Relaxed point defects in Pb4Sn2Sb2O13 (C2221)

Each is one defect in a periodic cell, named by the atoms that it adds and removes. Nearby atoms may have rearranged, and its site needn't be the most stable one. Unless it was free, the lattice is the bulk crystal's, which may come from another functional.

O in place of one Sb atom (O53Pb16Sb7Sn8, charge -3), loosely relaxed in r2SCAN:
84
Lattice="0 -10.6005 0 -10.6025 0 0 0 0 -10.618" pbc="T T T"
O -7.937 -8.519 -10.584
O -7.976 -5.295 -10.586
O -0.614 -5.269 -10.605
O -5.68 -10.491 -10.499
O -2.736 -3.228 -10.55
O -8.117 -2.393 -10.454
O -5.381 -7.884 -10.018
O -0.15 -2.638 -10.012
Sb -6.604 -9.266 -9.302
Pb -1.276 -9.311 -9.344
Pb -9.237 -6.667 -9.271
Sn -3.989 -6.594 -9.298
Sb -1.38 -3.94 -9.271
Pb -6.71 -3.78 -9.333
Sn -9.299 -1.316 -9.277
Pb -4.148 -1.223 -9.31
O -7.871 -10.587 -8.528
O -2.596 -5.277 -8.468
O -7.369 -7.946 -8.016
O -3.19 -7.948 -7.958
O -10.59 -4.663 -7.984
O -2.105 -2.669 -7.955
O 0.001 -0.494 -7.953
O -5.294 -9.946 -7.931
O -5.246 -5.804 -7.917
O -8.572 -2.572 -7.78
O -2.681 -10.564 -7.474
O -8.026 -5.264 -7.406
Sb -3.945 -9.246 -6.664
Pb -1.338 -6.667 -6.674
Pb -4.055 -4.02 -6.713
Pb -9.314 -9.322 -6.624
Sn -6.604 -6.622 -6.65
Sb -9.286 -3.953 -6.602
Pb -6.666 -1.383 -6.57
Sn -1.318 -1.315 -6.631
O -5.221 -7.966 -5.909
O -0.055 -2.76 -5.865
O -2.605 -8.503 -5.389
O -2.651 -5.314 -5.356
O -4.622 -0.044 -5.45
O -0.429 -10.592 -5.309
O -7.986 -7.333 -5.304
O -10.042 -5.289 -5.302
O -5.739 -5.306 -5.336
O -7.944 -3.232 -5.305
O -7.968 -0.026 -5.304
O -2.657 -2.091 -5.248
O -10.556 -7.891 -4.742
O -5.345 -2.525 -4.674
Sn -1.298 -9.26 -3.983
Pb -4.018 -6.671 -3.996
Sb -9.264 -6.607 -3.97
Sn -6.568 -4.037 -3.996
Pb -1.33 -3.919 -4.004
Sb -3.968 -1.268 -3.982
Pb -6.678 -9.355 -3.767
Pb -9.286 -1.183 -3.756
O -8.007 -5.29 -3.231
O -2.568 -0.068 -3.245
O -5.146 -0.269 -2.849
O -2.048 -7.903 -2.651
O -0.027 -5.891 -2.689
O -5.216 -4.879 -2.729
O -3.287 -2.594 -2.652
O -0.063 -10.072 -2.614
O -8.554 -7.839 -2.638
O -8.028 -10.509 -2.375
O -7.242 -2.918 -2.368
O -2.558 -5.309 -2.125
O -6.191 -2.111 -1.774
Sn -3.964 -4.04 -1.364
Pb -1.348 -1.296 -1.374
Pb -4.196 -9.383 -1.329
Sn -9.262 -9.288 -1.349
Pb -6.582 -6.574 -1.291
Sb -1.313 -6.63 -1.34
Pb -9.256 -3.761 -1.208
O -5.538 -2.829 -0.7
O -10.588 -7.869 -0.578
O -10.115 -10.596 -0.006
O -2.597 -7.341 -0.01
O -4.823 -5.302 -0.014
O -2.683 -0.023 -0.022

O in place of one Sb atom (O53Pb16Sb7Sn8, charge -5), loosely relaxed in r2SCAN:
84
Lattice="0 -10.6005 0 -10.6025 0 0 0 0 -10.618" pbc="T T T"
O -7.988 -8.525 -10.574
O -0.632 -5.335 -10.575
O -5.699 -10.447 -10.477
O -8.123 -2.408 -10.49
O -5.354 -2.813 -10.261
O -5.42 -7.853 -10.012
O -0.159 -2.614 -10.005
Pb -1.294 -9.242 -9.402
Pb -9.274 -6.709 -9.378
Sb -6.625 -9.242 -9.293
Sn -4.008 -6.579 -9.316
Sb -1.363 -3.944 -9.295
Sn -9.308 -1.322 -9.317
Pb -4.048 -1.192 -9.342
Pb -6.93 -3.884 -9.201
O -7.882 -10.597 -8.542
O -2.627 -5.257 -8.489
O -7.404 -7.941 -8.013
O -3.221 -7.919 -7.956
O -0.022 -4.689 -7.988
O -2.095 -2.678 -7.962
O -10.59 -0.484 -7.974
O -5.348 -9.896 -7.876
O -5.273 -5.818 -7.917
O -8.645 -2.6 -7.827
O -2.64 -10.465 -7.412
O -8.126 -5.341 -7.367
Pb -4.087 -3.986 -6.75
Pb -1.376 -6.652 -6.662
Pb -6.627 -1.364 -6.672
Sn -1.318 -1.287 -6.659
Pb -9.346 -9.366 -6.593
Sb -3.962 -9.211 -6.648
Sn -6.639 -6.62 -6.635
Sb -9.339 -3.966 -6.613
O -5.236 -7.929 -5.881
O -0.082 -2.753 -5.885
O -0.503 -10.524 -5.364
O -2.704 -5.288 -5.364
O -7.957 -3.232 -5.42
O -4.652 -0.014 -5.44
O -2.666 -8.432 -5.345
O -8.007 -7.384 -5.302
O -10.066 -5.296 -5.298
O -5.8 -5.28 -5.312
O -2.678 -2.071 -5.335
O -7.897 -0.074 -5.327
O -10.594 -7.887 -4.754
O -5.324 -2.56 -4.802
Sn -1.333 -9.259 -3.983
Sb -9.284 -6.627 -3.981
Pb -4.079 -6.604 -3.991
Sn -6.641 -3.945 -3.982
Pb -1.376 -3.895 -3.982
Sb -3.983 -1.316 -4.036
Pb -6.664 -9.421 -3.762
Pb -9.079 -1.348 -3.727
O -7.999 -5.355 -3.259
O -2.646 -0.056 -3.274
O -3.201 -2.712 -2.853
O -5.231 -0.468 -2.86
O -8.579 -7.873 -2.669
O -2.104 -7.888 -2.661
O -0.046 -5.919 -2.696
O -5.316 -4.755 -2.661
O -7.542 -2.726 -2.718
O -0.134 -10.037 -2.583
O -8.031 -10.501 -2.355
O -2.579 -5.287 -2.142
Pb -4.259 -9.486 -1.406
Sn -9.286 -9.286 -1.382
Sb -1.353 -6.622 -1.353
Sn -3.971 -3.952 -1.351
Pb -9.106 -3.731 -1.378
Pb -1.259 -1.262 -1.4
Pb -6.497 -6.565 -1.339
O -4.921 -2.202 -0.928
O -0.013 -7.872 -0.597
O -2.584 -10.51 -0.164
O -7.979 -5.367 -0.078
O -4.756 -5.395 -0.149
O -10.125 -10.597 -0.034
O -2.603 -7.373 -0.003
O -2.615 -3.254 -0.002

O in place of one Sb atom (O53Pb16Sb7Sn8, charge +2, atomic moments summing to 0.9 μB), loosely relaxed in r2SCAN:
84
Lattice="0 -10.6005 0 -10.6025 0 0 0 0 -10.618" pbc="T T T"
O -7.875 -5.517 -10.576
O -4.912 -5.099 -10.598
O -2.815 -3.1 -10.593
O -2.613 -0.142 -10.599
O -5.467 -0.065 -10.419
O -7.877 -2.754 -10.316
O -5.34 -7.926 -10.083
O -0.071 -2.699 -10.09
Sn -3.999 -6.567 -9.363
Pb -1.217 -9.364 -9.331
Sb -6.528 -9.32 -9.331
Pb -9.17 -6.851 -9.264
Pb -6.647 -4.163 -9.277
Sb -1.397 -3.928 -9.336
Sn -9.213 -1.413 -9.303
Pb -3.923 -1.225 -9.264
O -2.634 -5.236 -8.552
O -7.792 -0.069 -8.632
O -5.265 -2.646 -8.446
O -7.319 -7.964 -8.071
O -5.437 -5.663 -8.105
O -2.222 -2.537 -8.137
O -0.018 -0.545 -8.072
O -3.257 -7.88 -7.956
O -0.06 -4.613 -7.988
O -5.293 -10.005 -7.915
O -8.524 -2.572 -7.76
O -2.767 -10.592 -7.584
O -7.981 -5.189 -7.518
Sb -3.962 -9.215 -6.69
Pb -1.298 -6.66 -6.739
Sn -6.621 -6.612 -6.67
Pb -6.695 -1.333 -6.694
Sn -1.337 -1.307 -6.718
Pb -9.368 -9.218 -6.621
Sb -9.319 -3.953 -6.64
Pb -3.981 -3.961 -6.585
O -5.252 -7.946 -5.938
O -0.075 -2.724 -5.925
O -4.629 -10.55 -5.386
O -0.513 -10.548 -5.424
O -2.632 -8.493 -5.395
O -7.991 -7.348 -5.355
O -10.013 -5.315 -5.35
O -5.761 -5.311 -5.356
O -8.103 -10.521 -5.297
O -2.512 -5.446 -5.269
O -8.042 -3.222 -5.267
O -2.681 -2.066 -5.34
O -10.542 -7.908 -4.771
O -5.302 -2.586 -4.759
Pb -6.527 -9.374 -4.062
Sn -6.603 -4.013 -4.083
Pb -9.515 -1.286 -4.142
Sn -1.288 -9.271 -3.999
Pb -3.883 -6.784 -4.042
Sb -9.244 -6.643 -3.993
Pb -1.275 -4.029 -3.994
Sb -3.954 -1.299 -4.019
O -7.988 -5.308 -3.224
O -2.56 -0.086 -3.238
O -5.194 -0.475 -2.812
O -10.551 -10.074 -2.698
O -8.48 -7.944 -2.694
O -2.052 -7.91 -2.692
O -10.595 -5.919 -2.682
O -3.255 -2.631 -2.702
O -7.608 -2.256 -2.623
O -5.567 -4.501 -2.448
O -7.858 -0.066 -2.326
O -2.621 -5.348 -2.18
O -7.411 -1.252 -1.759
Pb -6.535 -6.65 -1.455
Pb -4.145 -9.529 -1.406
Sb -1.336 -6.651 -1.361
Sn -3.922 -4.027 -1.423
Pb -1.229 -1.353 -1.441
Sn -9.291 -9.266 -1.349
Pb -9.244 -4.007 -1.171
O -10.601 -7.887 -0.576
O -2.648 -7.308 -0.072
O -0.66 -5.212 -0.098
O -9.973 -0.131 -0.108
O -7.854 -8.62 -0.041

O in place of one Sb atom (O53Pb16Sb7Sn8, charge +4, atomic moments summing to 2.7 μB), loosely relaxed in r2SCAN:
84
Lattice="0 -10.6005 0 -10.6025 0 0 0 0 -10.618" pbc="T T T"
O -7.881 -5.523 -10.574
O -4.93 -5.072 -10.591
O -2.86 -3.07 -10.576
O -2.612 -0.113 -10.609
O -5.42 -0.095 -10.375
O -7.869 -2.769 -10.288
O -5.295 -7.988 -10.12
O -0.078 -2.698 -10.082
Sn -4.012 -6.562 -9.373
Sb -6.522 -9.329 -9.313
Pb -1.217 -9.328 -9.332
Pb -9.172 -6.854 -9.274
Pb -6.669 -4.176 -9.255
Sb -1.405 -3.93 -9.341
Sn -9.216 -1.417 -9.302
Pb -3.882 -1.247 -9.226
O -7.764 -0.102 -8.588
O -2.656 -5.222 -8.54
O -5.316 -2.594 -8.299
O -7.299 -7.949 -8.088
O -5.423 -5.659 -8.1
O -2.234 -2.544 -8.128
O -0.004 -0.541 -8.067
O -3.277 -7.885 -7.968
O -0.058 -4.597 -7.992
O -5.333 -10.024 -7.859
O -8.483 -2.55 -7.737
O -2.776 -10.597 -7.582
O -7.971 -5.177 -7.518
Pb -9.381 -9.248 -6.656
Sb -3.961 -9.209 -6.685
Sn -6.62 -6.605 -6.67
Pb -1.303 -6.647 -6.748
Pb -6.715 -1.332 -6.736
Sn -1.331 -1.302 -6.723
Sb -9.317 -3.955 -6.639
Pb -3.987 -3.986 -6.597
O -5.256 -7.941 -5.922
O -0.063 -2.714 -5.924
O -0.492 -10.551 -5.428
O -4.648 -10.55 -5.38
O -2.631 -8.492 -5.396
O -10.006 -5.316 -5.354
O -5.737 -5.265 -5.382
O -2.703 -2.092 -5.375
O -8.006 -0.013 -5.405
O -7.967 -7.353 -5.339
O -2.55 -5.409 -5.301
O -8.03 -3.196 -5.281
O -10.538 -7.912 -4.779
O -5.382 -2.474 -4.795
Pb -9.498 -1.323 -4.162
Pb -6.544 -9.318 -4.105
Sn -6.609 -3.997 -4.086
Sn -1.278 -9.271 -4.004
Pb -3.891 -6.784 -4.038
Sb -9.247 -6.645 -3.997
Pb -1.286 -4.026 -3.978
Sb -3.927 -1.281 -4.038
O -2.543 -0.094 -3.259
O -7.987 -5.304 -3.235
O -5.144 -0.422 -2.76
O -10.549 -10.082 -2.692
O -2.089 -7.952 -2.665
O -8.475 -7.947 -2.697
O -0.01 -5.937 -2.691
O -3.29 -2.649 -2.75
O -7.601 -2.281 -2.61
O -5.555 -4.508 -2.479
O -7.841 -0.077 -2.347
O -2.629 -5.354 -2.18
O -7.419 -1.258 -1.75
Pb -6.557 -6.619 -1.491
Sn -9.285 -9.265 -1.35
Sb -1.348 -6.661 -1.364
Sn -3.928 -4.021 -1.43
Pb -1.184 -1.329 -1.444
Pb -4.116 -9.547 -1.31
Pb -9.252 -4.021 -1.172
O -0.006 -7.894 -0.573
O -2.678 -7.341 -0.087
O -0.69 -5.223 -0.091
O -9.965 -0.139 -0.111
O -7.851 -8.655 -0.022

O in place of one Sb atom (O53Pb16Sb7Sn8, charge -2, atomic moments summing to 0.9 μB), loosely relaxed in r2SCAN:
84
Lattice="0 -10.6005 0 -10.6025 0 0 0 0 -10.618" pbc="T T T"
O -7.931 -8.52 -10.593
O -7.98 -5.297 -10.579
O -2.744 -3.225 -10.558
O -5.677 -10.509 -10.491
O -8.121 -2.414 -10.446
O -5.358 -7.903 -10.04
O -0.15 -2.638 -10.029
Sb -6.602 -9.27 -9.308
Pb -1.265 -9.293 -9.342
Pb -9.238 -6.678 -9.267
Sn -3.987 -6.591 -9.309
Sb -1.375 -3.941 -9.277
Pb -6.732 -3.807 -9.289
Sn -9.295 -1.314 -9.28
Pb -4.119 -1.217 -9.258
O -7.871 -10.585 -8.528
O -2.59 -5.281 -8.484
O -7.361 -7.942 -8.03
O -3.197 -7.946 -7.958
O -10.577 -4.655 -7.995
O -2.097 -2.664 -7.967
O -10.594 -0.493 -7.952
O -5.298 -9.948 -7.92
O -5.255 -5.805 -7.941
O -8.556 -2.574 -7.782
O -2.691 -10.572 -7.463
O -8.005 -5.253 -7.41
Sb -3.946 -9.242 -6.659
Pb -1.335 -6.681 -6.677
Sn -6.595 -6.631 -6.657
Pb -4.042 -4.035 -6.731
Pb -9.321 -9.304 -6.629
Sb -9.278 -3.953 -6.605
Pb -6.669 -1.359 -6.578
Sn -1.307 -1.316 -6.64
O -5.225 -7.974 -5.898
O -0.041 -2.756 -5.868
O -2.601 -8.494 -5.394
O -5.72 -5.319 -5.351
O -2.646 -5.325 -5.364
O -4.623 -0.031 -5.412
O -0.441 -10.593 -5.303
O -7.964 -7.341 -5.295
O -10.025 -5.291 -5.305
O -7.94 -3.225 -5.292
O -2.631 -2.104 -5.253
O -7.979 -0.002 -5.295
O -10.553 -7.888 -4.736
O -5.322 -2.555 -4.701
Sn -1.307 -9.257 -3.981
Pb -4.009 -6.685 -4.003
Sb -9.251 -6.605 -3.973
Sn -6.551 -4.052 -4.028
Pb -1.313 -3.939 -4.021
Sb -3.946 -1.303 -4.011
Pb -6.706 -9.358 -3.757
Pb -9.326 -1.177 -3.779
O -7.988 -5.275 -3.225
O -2.643 -0.029 -3.24
O -5.223 -0.44 -2.821
O -8.535 -7.856 -2.656
O -2.052 -7.9 -2.656
O -10.601 -5.893 -2.677
O -5.228 -4.858 -2.723
O -3.28 -2.6 -2.654
O -0.081 -10.076 -2.612
O -8.039 -10.524 -2.375
O -7.203 -2.829 -2.38
O -2.543 -5.313 -2.142
O -6.328 -2 -1.635
Sn -9.265 -9.293 -1.351
Sn -3.939 -4.055 -1.38
Pb -4.202 -9.383 -1.296
Pb -6.584 -6.563 -1.296
Sb -1.308 -6.635 -1.349
Pb -1.347 -1.285 -1.348
Pb -9.29 -3.782 -1.182
O -5.541 -2.755 -0.74
O -10.587 -7.872 -0.581
O -10.119 -10.596 -0.006
O -2.61 -7.345 -0.03
O -4.826 -5.276 -0.024
O -0.608 -5.264 -0.002
O -2.689 -0.001 -0.001

O in place of one Sb atom (O53Pb16Sb7Sn8, charge -4, atomic moments summing to 0.9 μB), loosely relaxed in r2SCAN:
84
Lattice="0 -10.6005 0 -10.6025 0 0 0 0 -10.618" pbc="T T T"
O -7.972 -8.539 -10.595
O -0.641 -5.323 -10.585
O -5.617 -10.442 -10.472
O -8.113 -2.462 -10.505
O -5.419 -7.841 -10.028
O -0.166 -2.601 -10.025
O -5.265 -2.716 -9.925
Pb -1.22 -9.226 -9.415
Pb -9.303 -6.746 -9.414
Sb -6.605 -9.245 -9.312
Sn -4.018 -6.561 -9.325
Pb -6.989 -4.022 -9.254
Sb -1.383 -3.92 -9.314
Sn -9.284 -1.337 -9.337
Pb -3.938 -0.995 -9.203
O -7.847 -0.017 -8.574
O -2.646 -5.225 -8.507
O -7.389 -7.954 -8.025
O -0.037 -4.663 -7.999
O -2.111 -2.628 -7.99
O -10.566 -0.5 -7.978
O -5.305 -9.89 -7.89
O -3.23 -7.89 -7.949
O -5.311 -5.777 -7.947
O -8.597 -2.627 -7.858
O -2.633 -10.45 -7.4
O -8.114 -5.326 -7.401
Pb -1.368 -6.635 -6.681
Pb -4.106 -3.984 -6.741
Pb -6.649 -1.403 -6.682
Sn -1.301 -1.286 -6.652
Pb -9.329 -9.361 -6.592
Sb -3.956 -9.179 -6.628
Sn -6.644 -6.62 -6.644
Sb -9.341 -3.966 -6.628
O -5.241 -7.912 -5.883
O -0.075 -2.751 -5.894
O -4.645 -10.587 -5.416
O -0.495 -10.519 -5.37
O -2.698 -5.267 -5.378
O -7.955 -3.23 -5.437
O -2.652 -8.416 -5.346
O -8.014 -7.375 -5.321
O -10.061 -5.288 -5.306
O -5.8 -5.265 -5.342
O -2.659 -2.065 -5.297
O -7.891 -0.091 -5.338
O -10.593 -7.883 -4.766
O -5.315 -2.551 -4.795
Sn -1.324 -9.257 -3.985
Sb -9.285 -6.628 -3.991
Pb -4.064 -6.598 -4
Sn -6.637 -3.951 -3.998
Pb -1.378 -3.88 -3.997
Sb -3.987 -1.299 -4.02
Pb -6.643 -9.456 -3.765
Pb -9.087 -1.349 -3.735
O -7.993 -5.361 -3.266
O -2.651 -0.035 -3.262
O -3.255 -2.661 -2.764
O -5.222 -0.496 -2.796
O -8.573 -7.873 -2.677
O -2.091 -7.892 -2.658
O -0.043 -5.913 -2.702
O -5.297 -4.778 -2.7
O -7.53 -2.734 -2.73
O -0.123 -10.048 -2.596
O -8.021 -10.517 -2.361
O -2.59 -5.3 -2.154
Pb -4.208 -9.453 -1.418
Sn -9.278 -9.298 -1.401
Pb -6.528 -6.607 -1.393
Sb -1.349 -6.616 -1.361
Sn -3.975 -3.993 -1.365
Pb -9.124 -3.744 -1.432
Pb -1.257 -1.293 -1.392
O -5.313 -2.533 -0.7
O -0.01 -7.877 -0.603
O -8.035 -5.429 -0.154
O -2.564 -10.507 -0.132
O -4.833 -5.337 -0.108
O -10.109 -10.593 -0.033
O -2.613 -7.35 -0.013
O -2.633 -3.22 -0.042

O in place of one Sn atom (O53Pb16Sb8Sn7, charge +2), relaxed in r2SCAN:
84
Lattice="0 -10.6005 0 -10.6025 0 0 0 0 -10.618" pbc="T T T"
O -7.751 -8.198 -10.591
O -2.759 -3.276 -10.559
O -5.228 -8.026 -10.121
O -0.093 -2.597 -10.048
Pb -9.324 -6.881 -9.475
Pb -1.448 -9.308 -9.289
Sb -6.608 -9.214 -9.31
Sn -3.972 -6.63 -9.28
Sb -1.338 -3.935 -9.281
Pb -4.089 -1.384 -9.284
Sn -9.267 -1.319 -9.271
Pb -6.673 -4.045 -9.156
O -7.948 -10.494 -8.625
O -2.581 -5.29 -8.509
O -5.276 -9.957 -7.993
O -7.34 -7.978 -7.952
O -3.179 -7.977 -7.951
O -5.305 -5.804 -7.99
O -0.012 -4.669 -7.966
O -2.085 -2.643 -7.997
O -0.015 -0.455 -8.04
O -8.531 -2.656 -7.946
O -2.672 -10.559 -7.417
O -7.944 -5.214 -7.39
Pb -1.293 -6.561 -6.761
Pb -4.007 -3.943 -6.67
Sb -3.95 -9.262 -6.64
Pb -9.301 -9.208 -6.559
Sn -6.6 -6.615 -6.634
Sb -9.274 -3.965 -6.641
Pb -6.632 -1.327 -6.606
Sn -1.279 -1.302 -6.644
O -5.207 -7.959 -5.89
O -10.586 -2.713 -5.877
O -2.619 -8.477 -5.352
O -10.029 -5.361 -5.363
O -2.641 -5.285 -5.398
O -7.956 -3.123 -5.374
O -7.949 -10.593 -5.281
O -7.944 -7.358 -5.274
O -5.739 -5.297 -5.292
O -2.64 -2.111 -5.283
O -4.663 -0.006 -5.324
O -0.432 -0.011 -5.243
O -5.305 -2.58 -4.739
O -10.327 -8.082 -4.472
Pb -4.037 -6.658 -4.097
Sn -1.323 -9.271 -4.008
Sn -6.627 -3.985 -4.009
Pb -1.322 -3.969 -4.039
Sb -3.951 -1.349 -4.003
Sb -9.19 -6.572 -3.931
Pb -9.153 -1.34 -3.909
Pb -6.695 -9.248 -3.805
O -8.216 -5.016 -3.294
O -2.618 -0.088 -3.207
O -0.019 -5.904 -2.688
O -3.332 -2.766 -2.738
O -7.982 -7.539 -2.608
O -7.338 -2.64 -2.64
O -5.187 -0.609 -2.627
O -1.98 -8.063 -2.532
O -5.543 -5.018 -2.536
O -10.569 -10.287 -2.391
O -7.776 -0.044 -2.31
O -2.652 -5.369 -2.111
Pb -3.933 -9.25 -1.394
Pb -9.295 -3.88 -1.39
Sb -6.617 -1.305 -1.363
O -9.863 -9.859 -1.325
Sb -1.321 -6.612 -1.327
Sn -4.097 -4.08 -1.346
Pb -1.561 -1.6 -1.326
Pb -6.686 -6.6 -1.128
O -5.356 -2.613 -0.589
O -10.575 -7.749 -0.527
O -10.306 -10.514 -0.208
O -8.049 -1.988 -0.14
O -5.906 -10.585 -0.015
O -2.639 -7.378 -0.033
O -4.975 -5.428 -0.041
O -8.013 -5.299 -0.036
O -0.617 -5.193 -0.038
O -2.761 -0.082 -0.022

O in place of one Sn atom (O53Pb16Sb8Sn7, charge -2), loosely relaxed in r2SCAN:
84
Lattice="0 -10.6005 0 -10.6025 0 0 0 0 -10.618" pbc="T T T"
O -4.88 -5.301 -10.616
O -2.663 -3.165 -10.581
O -10.335 -0.083 -10.561
O -7.867 -8.34 -10.496
O -5.273 -8.038 -10.025
O -0.007 -2.724 -10.036
Pb -1.1 -9.3 -9.414
Sb -6.652 -9.252 -9.288
Pb -9.24 -6.849 -9.349
Sn -4.01 -6.61 -9.279
Pb -6.59 -4.039 -9.299
Sb -1.342 -3.942 -9.281
Sn -9.306 -1.28 -9.314
Pb -3.941 -1.32 -9.289
O -7.907 -10.577 -8.516
O -2.625 -5.251 -8.524
O -5.308 -9.995 -7.97
O -5.343 -5.799 -7.97
O -0.029 -4.657 -7.954
O -2.077 -2.601 -8.03
O -7.352 -8.015 -7.901
O -3.275 -7.897 -7.872
O -8.543 -2.614 -7.913
O -10.535 -0.51 -7.868
O -7.987 -5.239 -7.365
O -2.755 -0.009 -7.364
Pb -1.404 -6.678 -6.704
Sb -9.286 -3.941 -6.652
Pb -6.684 -1.407 -6.665
Pb -9.328 -9.355 -6.622
Sb -3.997 -9.26 -6.639
Sn -6.629 -6.633 -6.616
Pb -4.068 -3.982 -6.638
Sn -1.305 -1.307 -6.623
O -5.296 -8.016 -5.856
O -0.019 -2.733 -5.873
O -2.67 -8.486 -5.371
O -4.698 -10.595 -5.268
O -10.03 -5.256 -5.316
O -5.747 -5.312 -5.308
O -2.702 -5.278 -5.323
O -7.952 -3.204 -5.335
O -2.65 -2.127 -5.273
O -7.936 -0.059 -5.306
O -0.482 -0.005 -5.278
O -7.968 -7.375 -5.24
O -0.091 -7.794 -4.804
O -5.298 -2.586 -4.726
Sn -1.339 -9.246 -4.035
Sb -9.333 -6.603 -4.044
Sn -6.61 -4.025 -3.969
Pb -1.369 -3.906 -3.974
Sb -3.938 -1.354 -3.971
Pb -4.083 -6.572 -3.942
Pb -6.641 -9.384 -3.842
Pb -9.193 -1.304 -3.8
O -8.021 -5.386 -3.212
O -2.643 -0.032 -3.227
O -10.316 -9.888 -2.89
O -8.682 -8.158 -2.873
O -5.254 -4.823 -2.692
O -3.214 -2.704 -2.73
O -10.579 -5.963 -2.614
O -7.342 -2.776 -2.557
O -5.197 -0.657 -2.614
O -2.008 -8.03 -2.536
O -7.775 -0.158 -2.316
O -9.744 -8.807 -2.119
O -2.596 -5.349 -2.115
Pb -3.886 -9.229 -1.359
Sb -1.337 -6.639 -1.272
Pb -9.244 -4.011 -1.332
Sn -3.992 -3.997 -1.332
Sb -6.628 -1.352 -1.338
Pb -6.628 -6.832 -1.197
Pb -1.119 -1.313 -1.213
O -5.314 -2.596 -0.566
O -0.138 -7.74 -0.273
O -2.772 -7.358 -0.09
O -0.662 -5.178 -0.052
O -7.974 -2.082 -0.06
O -7.951 -5.346 -0.011
O -5.936 0.001 -0.003
O -2.645 -0.004 -0.043

O in place of one Sn atom (O53Pb16Sb8Sn7, charge -4), loosely relaxed in r2SCAN:
84
Lattice="0 -10.6005 0 -10.6025 0 0 0 0 -10.618" pbc="T T T"
O -4.81 -5.245 -10.598
O -2.636 -3.189 -10.569
O -0.435 -0.066 -10.563
O -7.817 -8.327 -10.494
O -5.189 -8.058 -10.013
O -10.475 -2.781 -10.012
Pb -1.341 -9.028 -9.427
Pb -9.272 -6.881 -9.449
Pb -6.6 -4.053 -9.365
Sb -6.595 -9.228 -9.278
Sn -3.985 -6.57 -9.298
Sb -1.288 -3.928 -9.302
Sn -9.191 -1.356 -9.278
Pb -3.927 -1.299 -9.332
O -7.819 -10.579 -8.496
O -2.57 -5.243 -8.516
O -2.022 -2.584 -8.054
O -5.249 -9.981 -7.975
O -5.287 -5.779 -7.959
O -7.295 -7.99 -7.924
O -3.245 -7.856 -7.871
O -0.01 -4.674 -7.935
O -8.45 -2.658 -7.9
O -10.44 -0.521 -7.927
O -2.681 -10.553 -7.426
O -7.973 -5.27 -7.408
Pb -9.379 -9.304 -6.703
Pb -1.319 -6.642 -6.657
Pb -4.037 -3.993 -6.686
Sn -1.251 -1.277 -6.682
Sb -3.944 -9.242 -6.637
Sn -6.594 -6.616 -6.63
Sb -9.24 -3.969 -6.643
Pb -6.7 -1.3 -6.57
O -5.236 -7.979 -5.872
O -10.598 -2.74 -5.916
O -0.458 -10.523 -5.402
O -2.615 -8.494 -5.357
O -7.896 -3.228 -5.379
O -8.037 -10.504 -5.287
O -7.951 -7.345 -5.303
O -9.993 -5.284 -5.31
O -5.717 -5.283 -5.329
O -2.658 -5.257 -5.342
O -2.603 -2.065 -5.296
O -4.665 -0.012 -5.349
O -10.596 -7.834 -4.753
O -5.295 -2.557 -4.773
Sn -1.274 -9.261 -3.986
Sb -9.245 -6.621 -3.98
Sn -6.583 -3.99 -3.985
Pb -1.3 -3.871 -4.03
Sb -3.954 -1.33 -4.02
Pb -4.042 -6.572 -3.946
Pb -6.823 -9.191 -3.795
Pb -9.318 -1.113 -3.702
O -2.732 -10.592 -3.246
O -8.012 -5.26 -3.235
O -3.247 -2.711 -2.802
O -0.077 -10.213 -2.736
O -8.474 -7.878 -2.748
O -10.587 -5.878 -2.675
O -5.217 -4.795 -2.718
O -2.051 -7.934 -2.621
O -5.188 -0.649 -2.63
O -7.277 -2.761 -2.542
O -7.761 -0.122 -2.291
O -2.569 -5.312 -2.124
Pb -1.308 -1.206 -1.576
Pb -4.075 -9.156 -1.399
Pb -6.826 -6.843 -1.378
Sb -6.584 -1.346 -1.363
Sb -1.298 -6.617 -1.349
Sn -3.963 -3.982 -1.343
Pb -9.27 -3.871 -1.349
O -5.22 -2.538 -0.576
O -0.072 -7.794 -0.477
O -9.611 -0.168 -0.228
O -2.873 -10.449 -0.077
O -2.697 -7.34 -0.082
O -8.034 -5.33 -0.08
O -5.925 -10.565 -0.035
O -0.62 -5.218 -0.042
O -7.812 -2.177 -0.014
